Relaxed point defects in GaCdNO (Pna21)

Each is one defect in a periodic cell, named by the atoms that it adds and removes. Nearby atoms may have rearranged, and its site needn't be the most stable one. Unless it was free, the lattice is the bulk crystal's, which may come from another functional.

One interstitial N atom (Cd16Ga16N17O16, charge -1), loosely relaxed in r2SCAN+rVV10:
65
Lattice="-5.8299 -6.8715 5.3505 5.8299 -6.8715 5.3505 -5.8299 6.8715 5.3505" pbc="T T T"
N 0.716 -2.42 2.108
N -2.212 -1.078 2.198
Ga -0.382 -0.986 2.622
O -3.437 -2.647 4.532
O -0.292 -0.638 4.507
N 2.277 -5.857 4.795
N -3.659 -5.773 4.779
N -0.922 -3.967 4.807
N -3.571 1.046 5.026
Ga -5.427 -5.968 5.343
Ga -2.706 -4.245 5.336
Ga -5.431 0.927 5.302
Cd -5.34 4.182 5.261
Ga 3.285 -4.372 5.352
Cd -5.467 -2.638 5.421
Cd -2.408 -0.854 5.365
Ga -2.479 2.55 5.368
Ga 0.616 -6.218 5.54
Cd 0.541 -2.512 5.451
N -0.769 -5.062 5.782
O -5.503 -6.245 7.234
O -2.916 -4.05 7.214
O -5.605 0.688 7.215
O 3.174 -4.088 7.251
O -2.56 2.793 7.263
O 0.677 -6.567 7.398
N 0.634 -9.437 7.537
N -2.203 -7.895 7.571
N -5.229 -2.354 7.588
N -8.114 -1.009 7.564
N -2.27 -1.034 7.572
N 0.66 -2.432 7.652
Cd -0.52 -4.407 7.873
Cd -3.43 0.816 7.939
Ga -3.313 -9.362 7.98
Ga 2.461 -9.388 7.976
Cd -3.337 -6.059 8.04
Cd -6.287 -4.248 7.974
Ga -3.412 -2.458 8.033
Ga -0.448 -0.964 8.023
Ga -6.3 -0.896 8.027
Ga -0.381 -7.931 8.057
Cd -6.271 2.649 8.07
Cd 2.651 -6.078 8.208
O -3.204 -9.641 9.895
O -0.327 -7.554 9.944
O -3.23 -2.757 9.922
O -6.059 -0.754 9.914
O -0.305 -0.671 9.913
O -8.971 -2.71 9.96
N -0.679 -4.496 10.088
N -3.592 -5.822 10.246
N -6.53 -4.514 10.157
N -0.715 -11.369 10.316
Ga -2.476 -4.347 10.646
Cd -2.46 -7.661 10.715
Ga -5.424 -5.941 10.655
Cd -5.389 -2.729 10.7
Cd -2.418 -0.798 10.716
Cd -8.186 -0.583 10.737
O -5.574 -6.261 12.544
O -2.582 -4.073 12.537
Cd -3.41 -6.026 13.312
Ga -3.339 -9.36 13.417
Cd -6.297 -4.343 13.472

One interstitial N atom (Cd16Ga16N17O16, charge -3), loosely relaxed in r2SCAN+rVV10:
65
Lattice="-5.8299 -6.8715 5.3505 5.8299 -6.8715 5.3505 -5.8299 6.8715 5.3505" pbc="T T T"
N 0.721 -2.426 2.043
N -2.137 -1.107 2.237
Ga -0.311 -0.976 2.625
Cd -2.991 0.824 2.907
O -3.24 -2.856 4.517
O -0.239 -0.656 4.529
N -0.634 -4.338 4.678
N -3.637 -5.89 4.763
N 2.147 -5.83 4.789
N -3.515 1.031 5.052
Cd -5.327 4.293 5.195
Ga -5.422 -5.919 5.302
Cd -5.332 -2.591 5.321
Cd -2.423 -0.932 5.308
Ga -5.386 0.97 5.298
Ga 3.271 -4.427 5.356
Ga -2.432 2.532 5.369
Ga 0.292 -5.899 5.474
Ga -2.378 -4.582 5.452
Cd 0.391 -2.637 5.494
N -1.333 -5.963 6.691
O -5.511 -6.21 7.214
O -2.994 -3.969 7.163
O -5.61 0.711 7.182
O 1.006 -6.342 7.297
O 3.261 -4.068 7.253
O -2.56 2.714 7.262
N 0.634 -9.193 7.512
N -5.236 -2.261 7.525
N -2.261 -1.006 7.505
N 0.635 -2.407 7.711
N -2.275 -8.111 7.895
Ga -0.407 -7.539 7.855
Cd -6.373 2.715 7.908
Ga 2.455 -9.359 8
Cd -3.288 -6.066 8.001
Cd -0.471 -4.391 7.961
Cd -6.193 -4.181 7.96
Ga -3.416 -2.404 7.995
Ga -0.47 -0.891 8.028
Ga -6.362 -0.842 7.983
Cd -3.469 0.782 7.977
Ga -3.392 -9.537 8.093
O -0.202 -7.461 9.834
O -8.944 -2.752 9.897
O -3.231 -2.714 9.888
O -6.18 -0.641 9.853
O -0.419 -0.605 9.92
O -3.363 -9.742 10.004
N -3.565 -5.818 10.218
N -6.467 -4.46 10.164
N -0.657 -4.425 10.202
N -0.711 -11.311 10.274
Cd -2.388 -7.725 10.474
Ga -2.498 -4.323 10.615
Ga -5.382 -5.924 10.659
Cd -5.393 -2.574 10.678
Cd -2.58 -0.719 10.809
Cd -8.304 -0.788 10.942
O -2.698 -4.063 12.499
O -5.589 -6.187 12.558
N -2.307 -7.882 12.726
Ga -3.315 -9.346 13.34
Cd -3.396 -6.062 13.305
Cd -6.271 -4.138 13.426

One interstitial N atom (Cd16Ga16N17O16, charge +2, atomic moments summing to 0.7 μB), loosely relaxed in r2SCAN+rVV10:
65
Lattice="-5.8299 -6.8715 5.3505 5.8299 -6.8715 5.3505 -5.8299 6.8715 5.3505" pbc="T T T"
N 0.712 -2.383 2.122
N -2.205 -1.006 2.184
Ga -0.376 -0.95 2.618
O -3.134 -2.774 4.518
O -0.246 -0.638 4.506
N 2.28 -5.851 4.841
N -3.561 -5.809 4.831
N -0.607 -4.463 4.777
N -3.559 1.04 4.864
Cd -5.321 -2.657 4.983
Ga -5.376 -5.922 5.294
Ga 0.465 -5.908 5.302
Ga -2.413 -4.381 5.255
Ga 3.329 -4.352 5.285
Cd 0.472 -2.625 5.336
Cd -2.386 -0.78 5.278
Ga -5.379 0.916 5.314
Ga -2.497 2.527 5.327
Cd -5.334 4.258 5.289
O -5.478 -6.222 7.188
O 0.329 -6.228 7.181
O -2.44 -4.208 7.178
O 3.155 -4.072 7.182
N -4.69 -2.451 7.232
O -5.513 0.602 7.218
O -2.626 2.756 7.217
N 0.653 -2.397 7.534
N -2.171 -1.005 7.477
N 0.707 -9.277 7.555
N -2.227 -7.924 7.572
Cd -6.239 2.68 7.948
Ga -3.326 -9.394 7.988
Ga 2.555 -9.364 7.962
Ga -0.404 -7.793 7.95
Cd -3.358 -6.083 8.029
Cd 2.413 -6.106 8.016
Ga -2.832 -2.624 8.022
Ga -0.359 -0.881 7.979
Cd -3.369 0.766 8.009
Cd -6.58 -4.583 8.082
Cd -0.307 -4.297 8.052
N -5.547 -2.366 8.055
Ga -6.592 -0.584 8.132
O -3.218 -9.648 9.878
O -0.267 -7.523 9.866
O -9 -2.756 9.865
O -3.146 -2.779 9.852
O -6.177 -0.614 9.94
O -0.271 -0.626 9.869
N -0.661 -11.327 10.24
N -3.566 -5.804 10.21
N -0.626 -4.475 10.236
N -6.484 -4.442 10.229
Cd -2.439 -7.666 10.593
Ga -5.38 -5.928 10.649
Ga -2.447 -4.375 10.67
Cd -5.318 -2.619 10.691
Cd -2.397 -0.777 10.698
Cd -8.357 -0.787 10.766
O -5.56 -6.164 12.535
O -2.571 -4.07 12.549
N -2.397 -7.831 12.801
Ga -3.364 -9.356 13.334
Cd -3.475 -5.967 13.331
Cd -6.34 -4.226 13.33

One interstitial N atom (Cd16Ga16N17O16, charge -2, atomic moments summing to 0.8 μB), loosely relaxed in r2SCAN+rVV10:
65
Lattice="-5.8299 -6.8715 5.3505 5.8299 -6.8715 5.3505 -5.8299 6.8715 5.3505" pbc="T T T"
N 0.701 -2.436 2.087
N -2.157 -1.086 2.222
Ga -0.334 -0.965 2.625
Cd -3.03 0.825 2.887
O -3.208 -2.848 4.529
O -0.251 -0.663 4.529
N -3.671 -5.858 4.742
N 2.164 -5.826 4.8
N -0.635 -4.384 4.799
N -3.521 1.036 5.043
Cd -5.355 4.26 5.228
Ga -5.446 -5.926 5.296
Ga 3.27 -4.402 5.346
Cd -5.33 -2.606 5.3
Cd -2.425 -0.907 5.335
Ga -5.387 0.968 5.307
Ga -2.446 -4.54 5.422
Ga -2.441 2.536 5.363
Ga 0.332 -5.959 5.453
Cd 0.429 -2.621 5.466
N -1.419 -6.03 6.609
O -5.509 -6.212 7.211
O 3.242 -4.067 7.243
O -2.83 -3.941 7.216
O -5.608 0.705 7.195
O 0.908 -6.26 7.328
O -2.555 2.769 7.254
N 0.661 -9.209 7.529
N -5.214 -2.3 7.5
N -2.27 -0.975 7.531
N 0.618 -2.424 7.68
N -2.245 -8.028 7.839
Ga -0.366 -7.588 7.892
Ga 2.485 -9.369 8.004
Cd -3.332 -6.03 8.006
Cd -0.526 -4.388 7.952
Cd -6.227 -4.185 7.961
Ga -3.405 -2.393 8.009
Ga -6.336 -0.876 7.973
Ga -0.468 -0.904 8.024
Cd -3.454 0.823 7.978
Cd -6.344 2.678 7.992
Ga -3.375 -9.47 8.055
O -6.135 -0.676 9.844
O -0.208 -7.474 9.85
O -8.978 -2.756 9.899
O -3.231 -2.719 9.903
O -0.397 -0.632 9.92
O -3.319 -9.7 9.958
N -3.573 -5.813 10.224
N -6.476 -4.464 10.163
N -0.665 -4.448 10.186
N -0.719 -11.313 10.263
Cd -2.386 -7.695 10.519
Ga -2.493 -4.324 10.634
Ga -5.395 -5.93 10.657
Cd -5.381 -2.608 10.694
Cd -8.322 -0.794 10.824
Cd -2.548 -0.725 10.775
O -2.645 -4.07 12.527
O -5.587 -6.196 12.554
N -2.298 -7.896 12.761
Ga -3.342 -9.355 13.337
Cd -3.4 -6.069 13.291
Cd -6.264 -4.165 13.419

One interstitial Cd atom (Cd17Ga16N16O16, charge +2), loosely relaxed in r2SCAN+rVV10:
65
Lattice="-5.8299 -6.8715 5.3505 5.8299 -6.8715 5.3505 -5.8299 6.8715 5.3505" pbc="T T T"
N -2.273 -1.22 2.132
N 0.675 -2.397 2.213
Ga -0.513 -1.018 2.676
O -3.273 -2.785 4.544
O -0.347 -0.678 4.545
N -3.651 1.164 4.673
N -3.67 -5.885 4.919
N -0.742 -4.503 4.884
N 2.234 -5.828 4.952
Ga -5.525 -5.95 5.248
Ga 0.394 -5.932 5.337
Ga -2.575 -4.383 5.3
Ga 3.306 -4.32 5.324
Cd -2.528 -0.748 5.278
Ga -2.492 2.555 5.298
Cd -5.399 -2.681 5.393
Cd 0.393 -2.69 5.381
Ga -5.389 0.858 5.402
Cd -5.431 4.339 5.427
O -5.868 -6.248 7.132
O -2.873 -4.161 7.17
O 3.201 -4.018 7.229
O -2.661 2.797 7.186
O 0.33 -6.269 7.251
O -5.388 0.7 7.268
N -7.961 -0.847 7.44
N 0.649 -9.377 7.464
N 0.811 -2.31 7.504
N -2.257 -1.053 7.453
N -2.242 -7.83 7.622
N -5.182 -2.372 7.575
Cd 2.65 -6.209 7.845
Cd -3.872 -6.239 7.911
Ga -0.438 -0.968 7.935
Ga 2.435 -9.489 8.001
Ga -3.331 -9.371 8.016
Ga -0.367 -7.93 7.992
Cd -6.326 -4.194 8.028
Ga -3.35 -2.51 7.96
Ga -6.186 -0.855 8.016
Cd -6.303 2.622 8.047
Cd -3.275 0.804 8.108
Cd -1.434 -5.31 8.245
Cd 0.932 -4.183 8.553
O -9.038 -2.716 9.841
O -0.373 -0.679 9.829
O -3.267 -9.628 9.903
O -0.255 -7.554 9.886
O -3.192 -2.795 9.857
O -6.14 -0.65 9.918
N -3.612 -5.825 10.1
N -0.727 -11.321 10.154
N -6.513 -4.49 10.212
N -0.684 -4.529 10.236
Cd -2.457 -7.643 10.606
Cd -5.355 -2.651 10.612
Ga -5.429 -5.965 10.659
Ga -2.556 -4.361 10.705
Cd -8.262 -0.781 10.739
Cd -2.484 -0.838 10.654
O -5.536 -6.244 12.542
O -2.619 -4.172 12.581
Ga -3.164 -9.156 13.266
Cd -6.342 -4.291 13.314
Cd -3.445 -6.081 13.425

One interstitial Ga atom (Cd16Ga17N16O16, charge +3), loosely relaxed in r2SCAN+rVV10:
65
Lattice="-5.8299 -6.8715 5.3505 5.8299 -6.8715 5.3505 -5.8299 6.8715 5.3505" pbc="T T T"
N -2.224 -1.064 2.221
N 0.728 -2.403 2.421
Ga -0.412 -0.894 2.671
O -3.244 -2.8 4.582
O -0.349 -0.612 4.579
N -3.641 -5.976 4.774
N 2.209 -5.794 4.755
N -3.65 1.092 4.88
Cd 0.848 -2.455 4.958
N -0.738 -4.256 5.085
Ga -2.672 -4.499 5.2
Cd -2.538 -0.715 5.203
Ga -5.428 -6.001 5.338
Ga 3.385 -4.408 5.291
Ga -2.515 2.544 5.29
Ga 0.407 -5.852 5.352
Cd -5.415 -2.621 5.358
Ga -5.432 0.906 5.452
Cd -5.373 4.279 5.545
Ga -1.168 -2.909 6.539
O -5.484 -6.226 7.234
O 0.359 -6.194 7.225
O -2.596 -4.078 7.193
O 3.146 -4.138 7.179
O -2.596 2.742 7.192
O -5.546 0.656 7.329
N 0.558 -2.457 7.406
N -2.12 -1.336 7.361
N 0.677 -9.26 7.546
N -2.2 -7.875 7.485
N -5.222 -2.379 7.564
N -8.13 -1.079 7.551
Ga -3.207 -9.383 7.947
Cd -3.348 0.733 7.937
Ga 2.481 -9.387 8.02
Ga -0.392 -7.784 7.994
Cd 2.502 -6.103 8.037
Cd -6.339 -4.251 7.972
Cd -3.354 -6.108 8.073
Ga -3.458 -2.557 8.082
Ga -6.315 -0.927 8.058
Ga -0.378 -0.87 8.075
Cd -6.328 2.639 8.067
Cd -0.11 -4.439 8.417
O -2.919 -9.623 9.839
O -9.184 -2.8 9.842
O -0.276 -7.493 9.898
O -3.24 -2.746 9.94
O -0.371 -0.715 9.935
O -6.169 -0.541 9.925
N -0.626 -11.385 10.249
N -6.533 -4.422 10.169
N -3.61 -5.808 10.258
N -0.68 -4.44 10.456
Cd -2.375 -7.597 10.712
Ga -5.456 -5.883 10.669
Ga -2.539 -4.329 10.737
Cd -5.429 -2.59 10.711
Cd -8.289 -0.871 10.656
Cd -2.545 -0.76 10.757
O -5.607 -6.197 12.573
O -2.62 -4.11 12.647
Ga -3.382 -9.43 13.289
Cd -3.436 -6.106 13.269
Cd -6.286 -4.201 13.409

One interstitial Ga atom (Cd16Ga17N16O16, charge +1), loosely relaxed in r2SCAN+rVV10:
65
Lattice="-5.8299 -6.8715 5.3505 5.8299 -6.8715 5.3505 -5.8299 6.8715 5.3505" pbc="T T T"
N -2.23 -1.069 2.227
N 0.723 -2.41 2.404
Ga -0.414 -0.906 2.659
O -3.257 -2.83 4.57
O -0.339 -0.596 4.556
N -3.639 -5.995 4.787
N 2.212 -5.804 4.766
N -3.637 1.076 4.866
Cd 0.86 -2.452 4.967
N -0.733 -4.292 5.052
Ga -2.653 -4.52 5.193
Cd -2.524 -0.737 5.188
Ga -5.427 -6.007 5.335
Ga 0.41 -5.868 5.332
Ga 3.387 -4.418 5.283
Cd -5.416 -2.631 5.349
Ga -2.509 2.526 5.285
Ga -5.415 0.902 5.434
Cd -5.367 4.265 5.522
Ga -1.162 -2.871 6.48
O -5.488 -6.232 7.228
O 0.353 -6.218 7.208
O -2.57 -4.071 7.183
O 3.163 -4.131 7.169
O -2.602 2.743 7.183
O -5.529 0.637 7.309
N 0.563 -2.457 7.413
N -2.122 -1.319 7.377
N 0.674 -9.274 7.545
N -2.202 -7.877 7.485
N -8.116 -1.089 7.541
N -5.206 -2.4 7.554
Ga -3.218 -9.383 7.934
Cd -3.328 0.715 7.941
Ga 2.478 -9.396 8.014
Ga -0.395 -7.798 7.986
Cd -3.352 -6.095 8.049
Cd 2.488 -6.094 8.02
Cd -6.335 -4.261 7.978
Ga -6.3 -0.944 8.036
Ga -3.443 -2.557 8.078
Ga -0.375 -0.874 8.078
Cd -6.32 2.618 8.068
Cd -0.176 -4.447 8.372
O -2.91 -9.635 9.818
O -9.169 -2.817 9.832
O -0.272 -7.501 9.889
O -3.237 -2.768 9.938
O -0.369 -0.72 9.941
O -6.164 -0.563 9.906
N -0.626 -11.396 10.237
N -3.6 -5.814 10.241
N -6.525 -4.427 10.178
N -0.672 -4.456 10.444
Cd -8.279 -0.895 10.648
Cd -2.375 -7.609 10.698
Ga -5.438 -5.886 10.662
Ga -2.525 -4.345 10.733
Cd -5.421 -2.589 10.705
Cd -2.539 -0.778 10.752
O -5.583 -6.209 12.564
O -2.621 -4.114 12.636
Ga -3.384 -9.433 13.282
Cd -3.42 -6.112 13.279
Cd -6.294 -4.222 13.393

One interstitial Ga atom (Cd16Ga17N16O16, charge +2, atomic moments summing to 0.6 μB), loosely relaxed in r2SCAN+rVV10:
65
Lattice="-5.8299 -6.8715 5.3505 5.8299 -6.8715 5.3505 -5.8299 6.8715 5.3505" pbc="T T T"
N -2.226 -1.069 2.223
N 0.727 -2.41 2.405
Ga -0.411 -0.905 2.662
O -3.245 -2.822 4.573
O -0.339 -0.61 4.565
N -3.637 -5.992 4.781
N 2.215 -5.805 4.755
N -3.642 1.079 4.867
Cd 0.857 -2.461 4.961
N -0.731 -4.281 5.064
Ga -2.658 -4.517 5.193
Cd -2.528 -0.73 5.187
Ga -5.426 -6.006 5.334
Ga 0.412 -5.867 5.335
Ga 3.387 -4.417 5.282
Cd -5.413 -2.632 5.347
Ga -2.511 2.529 5.284
Ga -5.421 0.901 5.438
Cd -5.367 4.266 5.526
Ga -1.164 -2.89 6.503
O -5.488 -6.231 7.228
O 0.357 -6.214 7.21
O -2.578 -4.078 7.185
O 3.158 -4.137 7.169
O -2.599 2.739 7.183
O -5.537 0.643 7.314
N 0.561 -2.46 7.406
N -2.119 -1.328 7.365
N 0.677 -9.273 7.544
N -2.199 -7.88 7.482
N -8.121 -1.087 7.54
N -5.21 -2.394 7.552
Ga -3.211 -9.386 7.937
Cd -3.335 0.717 7.933
Ga 2.482 -9.396 8.014
Ga -0.391 -7.797 7.987
Cd 2.495 -6.1 8.022
Cd -6.336 -4.258 7.974
Ga -6.305 -0.941 8.038
Cd -3.353 -6.105 8.053
Ga -3.448 -2.561 8.076
Ga -0.374 -0.874 8.073
Cd -6.322 2.625 8.064
Cd -0.15 -4.451 8.383
O -2.913 -9.633 9.824
O -9.172 -2.813 9.831
O -0.272 -7.501 9.89
O -3.237 -2.761 9.935
O -0.367 -0.72 9.935
O -6.163 -0.559 9.908
N -0.625 -11.394 10.236
N -3.603 -5.815 10.242
N -6.527 -4.43 10.172
N -0.674 -4.452 10.441
Cd -8.28 -0.89 10.648
Cd -2.375 -7.606 10.699
Ga -5.443 -5.89 10.662
Ga -2.529 -4.342 10.729
Cd -5.423 -2.594 10.706
Cd -2.538 -0.774 10.752
O -5.589 -6.207 12.566
O -2.618 -4.116 12.636
Ga -3.382 -9.435 13.281
Cd -3.424 -6.113 13.274
Cd -6.291 -4.218 13.394

O in place of one Cd atom (Cd15Ga16N16O17, charge +2), loosely relaxed in r2SCAN+rVV10:
64
Lattice="-5.8299 -6.8715 5.3505 5.8299 -6.8715 5.3505 -5.8299 6.8715 5.3505" pbc="T T T"
N 0.609 -2.407 2.082
N -2.332 -1.081 2.155
Ga -0.488 -0.942 2.579
O -3.244 -2.809 4.449
O -0.28 -0.753 4.484
N -0.69 -4.467 4.79
N 2.236 -5.855 4.886
N -3.599 -5.829 4.893
N -3.526 1.085 4.903
Cd -5.314 4.249 5.22
Ga 0.395 -5.936 5.302
Ga -2.509 -4.352 5.344
Cd -2.461 -0.833 5.286
Ga -2.408 2.548 5.332
Ga -5.418 -5.956 5.361
Ga 3.351 -4.4 5.36
Cd -5.326 -2.667 5.375
Cd 0.424 -2.692 5.449
Ga -5.341 0.942 5.386
O -5.732 -6.219 7.183
O 0.248 -6.182 7.22
O -2.548 -3.938 7.155
O -2.563 2.956 7.229
O 3.248 -4.081 7.251
O -5.519 0.708 7.277
N 0.506 -9.222 7.528
N -2.225 -0.931 7.507
N 0.692 -2.413 7.647
N -5.154 -2.325 7.561
N -8.065 -1.015 7.571
Ga 2.368 -9.411 7.916
Ga -3.311 -2.441 7.932
Cd -6.447 2.662 7.943
N -2.475 -7.606 8.019
Cd 2.453 -6.049 8.028
Cd -6.191 -4.226 7.975
Cd -0.546 -4.238 8.013
Ga -0.395 -0.887 7.953
Cd -3.354 0.896 8.008
Ga -3.488 -9.388 8.103
Ga -0.415 -7.693 8.107
Ga -6.252 -0.881 8.055
O -3.16 -6.403 8.404
N -3.385 -6.146 9.816
O -3.224 -2.812 9.829
O -3.278 -9.714 9.943
O -0.299 -0.635 9.851
O -0.212 -7.516 9.964
O -8.922 -2.693 9.967
O -6.228 -0.649 9.971
N -0.663 -11.339 10.186
N -6.406 -4.5 10.189
N -0.65 -4.506 10.231
Ga -5.387 -6.04 10.502
Ga -2.487 -4.386 10.512
Cd -2.435 -0.824 10.646
Cd -5.361 -2.613 10.658
Cd -2.324 -7.857 10.782
Cd -8.342 -0.706 10.931
O -5.4 -6.246 12.411
O -2.821 -4.162 12.388
Cd -6.26 -4.312 13.33
Ga -3.29 -9.374 13.407
Cd -3.365 -6.092 13.448

O in place of one Cd atom (Cd15Ga16N16O17, charge -2), loosely relaxed in r2SCAN+rVV10:
64
Lattice="-5.8299 -6.8715 5.3505 5.8299 -6.8715 5.3505 -5.8299 6.8715 5.3505" pbc="T T T"
N 0.7 -2.383 2.126
N -2.205 -0.964 2.266
Ga -0.329 -0.874 2.62
O -0.242 -0.651 4.534
O -3.231 -2.755 4.553
N -3.618 -5.805 4.666
N 2.249 -5.85 4.84
N -0.672 -4.467 4.909
N -3.576 1.062 4.897
Ga 0.424 -5.952 5.304
Ga -5.404 -5.941 5.281
Ga -2.533 -4.381 5.305
Ga 3.331 -4.365 5.306
Cd -2.405 -0.785 5.31
Ga -5.407 0.924 5.314
Ga -2.489 2.546 5.304
Cd -5.356 4.214 5.279
Cd -5.362 -2.64 5.404
Cd 0.466 -2.62 5.406
O -5.621 -6.194 7.115
O -2.668 -4.072 7.144
O 0.345 -6.234 7.202
O 3.188 -4.086 7.2
O -5.538 0.647 7.217
O -2.603 2.754 7.211
N -8.093 -1.055 7.433
N 0.76 -9.301 7.455
N -2.126 -8.039 7.531
N -2.299 -1.082 7.506
N 0.622 -2.456 7.616
N -5.198 -2.398 7.606
Ga -3.346 -9.418 7.992
Ga 2.564 -9.343 8.009
Ga -0.293 -7.837 7.976
Cd 2.468 -6.02 8.049
Cd -6.256 -4.301 7.964
Cd -0.646 -4.339 7.98
Ga -3.36 -2.559 7.967
Ga -0.492 -0.973 8.008
Ga -6.318 -0.929 7.992
Cd -3.363 0.765 7.988
Cd -6.196 2.652 8.075
O -2.75 -7.022 8.401
O -3.263 -9.688 9.873
O -0.169 -7.564 9.853
O -3.166 -2.761 9.881
O -9.014 -2.721 9.894
O -0.34 -0.668 9.896
O -6.179 -0.646 9.897
N -0.675 -11.318 10.201
N -6.519 -4.464 10.159
N -0.662 -4.49 10.188
Cd -2.471 -7.576 10.543
Cd -5.342 -2.652 10.605
Ga -5.443 -5.913 10.715
Ga -2.462 -4.328 10.722
Cd -2.446 -0.796 10.761
Cd -8.367 -0.663 10.777
N -3.631 -5.73 10.899
O -5.815 -6.223 12.587
O -2.384 -3.925 12.617
Cd -3.448 -6 13.162
Ga -3.346 -9.35 13.328
Cd -6.262 -4.202 13.367

O in place of one Cd atom (Cd15Ga16N16O17, charge +1, atomic moments summing to 0.8 μB), relaxed in r2SCAN+rVV10:
64
Lattice="-5.8299 -6.8715 5.3505 5.8299 -6.8715 5.3505 -5.8299 6.8715 5.3505" pbc="T T T"
N 0.611 -2.404 2.083
N -2.33 -1.096 2.163
Ga -0.488 -0.943 2.578
O -3.254 -2.812 4.461
O -0.287 -0.753 4.486
N -0.704 -4.476 4.789
N 2.231 -5.859 4.88
N -3.607 -5.83 4.908
N -3.527 1.09 4.89
Cd -5.315 4.259 5.223
Ga 0.394 -5.931 5.298
Cd -2.464 -0.832 5.285
Ga -2.406 2.547 5.327
Ga -5.429 -5.945 5.368
Ga -2.515 -4.355 5.354
Ga 3.342 -4.404 5.351
Cd -5.338 -2.681 5.374
Cd 0.417 -2.7 5.439
Ga -5.341 0.952 5.382
O -5.753 -6.212 7.186
O 0.252 -6.178 7.218
O 3.243 -4.084 7.248
O -2.542 -3.935 7.165
O -2.565 2.965 7.22
O -5.515 0.708 7.274
N 0.508 -9.225 7.524
N -2.225 -0.928 7.504
N 0.693 -2.41 7.633
N -5.152 -2.33 7.561
N -8.061 -1.017 7.563
Ga 2.369 -9.413 7.923
Ga -3.308 -2.436 7.937
Ga -0.392 -0.889 7.946
Cd -6.443 2.67 7.944
N -2.46 -7.615 8.024
Cd 2.458 -6.062 8.016
Cd -6.201 -4.225 7.987
Cd -0.536 -4.233 8.022
Ga -6.249 -0.882 8.048
Cd -3.35 0.899 8.012
Ga -3.489 -9.376 8.1
Ga -0.41 -7.692 8.104
O -3.153 -6.405 8.403
N -3.389 -6.145 9.822
O -3.222 -2.817 9.832
O -0.299 -0.63 9.846
O -3.282 -9.707 9.942
O -0.199 -7.516 9.964
O -8.918 -2.692 9.958
O -6.23 -0.65 9.967
N -0.677 -11.342 10.174
N -6.401 -4.502 10.202
N -0.645 -4.492 10.241
Ga -5.378 -6.044 10.5
Ga -2.481 -4.397 10.513
Cd -5.355 -2.611 10.659
Cd -2.433 -0.82 10.658
Cd -2.314 -7.856 10.778
Cd -8.342 -0.703 10.935
O -5.388 -6.249 12.41
O -2.826 -4.17 12.391
Cd -6.261 -4.313 13.329
Ga -3.294 -9.371 13.396
Cd -3.361 -6.1 13.464

O in place of one Cd atom (Cd15Ga16N16O17, charge -1, atomic moments summing to 0.8 μB), loosely relaxed in r2SCAN+rVV10:
64
Lattice="-5.8299 -6.8715 5.3505 5.8299 -6.8715 5.3505 -5.8299 6.8715 5.3505" pbc="T T T"
N 0.666 -2.391 2.122
N -2.228 -0.979 2.245
Ga -0.364 -0.881 2.62
O -3.24 -2.759 4.549
O -0.249 -0.671 4.533
N -3.615 -5.804 4.694
N 2.251 -5.825 4.842
N -0.677 -4.461 4.895
N -3.577 1.045 4.891
Ga -5.401 -5.94 5.305
Ga 0.428 -5.931 5.304
Ga -2.532 -4.375 5.322
Ga 3.344 -4.35 5.31
Cd -2.408 -0.799 5.32
Ga -5.405 0.928 5.326
Ga -2.476 2.517 5.305
Cd -5.37 4.219 5.271
Cd -5.357 -2.634 5.406
Cd 0.469 -2.631 5.408
O -5.62 -6.202 7.139
O 0.34 -6.207 7.205
O -2.656 -4.076 7.164
O 3.206 -4.077 7.204
O -5.535 0.65 7.227
O -2.589 2.772 7.209
N 0.722 -9.294 7.47
N -2.282 -1.07 7.518
N -8.084 -1.048 7.499
N -2.168 -7.978 7.589
N -5.184 -2.392 7.605
N 0.641 -2.442 7.617
Ga -3.395 -9.455 7.973
Ga 2.538 -9.347 8.007
Ga -0.264 -7.801 7.979
Cd 2.483 -6.016 8.037
Cd -6.237 -4.295 7.976
Cd -0.622 -4.3 7.99
Ga -3.346 -2.552 7.972
Ga -0.474 -0.959 8.014
Ga -6.294 -0.928 8.008
Cd -3.365 0.766 7.996
Cd -6.254 2.647 8.056
O -2.776 -6.941 8.248
O -3.224 -9.639 9.862
O -0.254 -7.547 9.865
O -3.173 -2.774 9.886
O -9.003 -2.733 9.921
O -6.173 -0.651 9.931
O -0.333 -0.66 9.901
N -0.665 -11.315 10.208
N -6.5 -4.48 10.175
N -0.661 -4.491 10.197
Cd -2.454 -7.621 10.601
Cd -5.332 -2.665 10.613
Cd -8.352 -0.693 10.648
Ga -5.428 -5.944 10.694
Ga -2.467 -4.348 10.699
Cd -2.449 -0.79 10.74
N -3.594 -5.808 10.811
O -5.755 -6.222 12.583
O -2.463 -3.958 12.599
Cd -3.447 -6.011 13.164
Ga -3.336 -9.361 13.344
Cd -6.259 -4.224 13.378
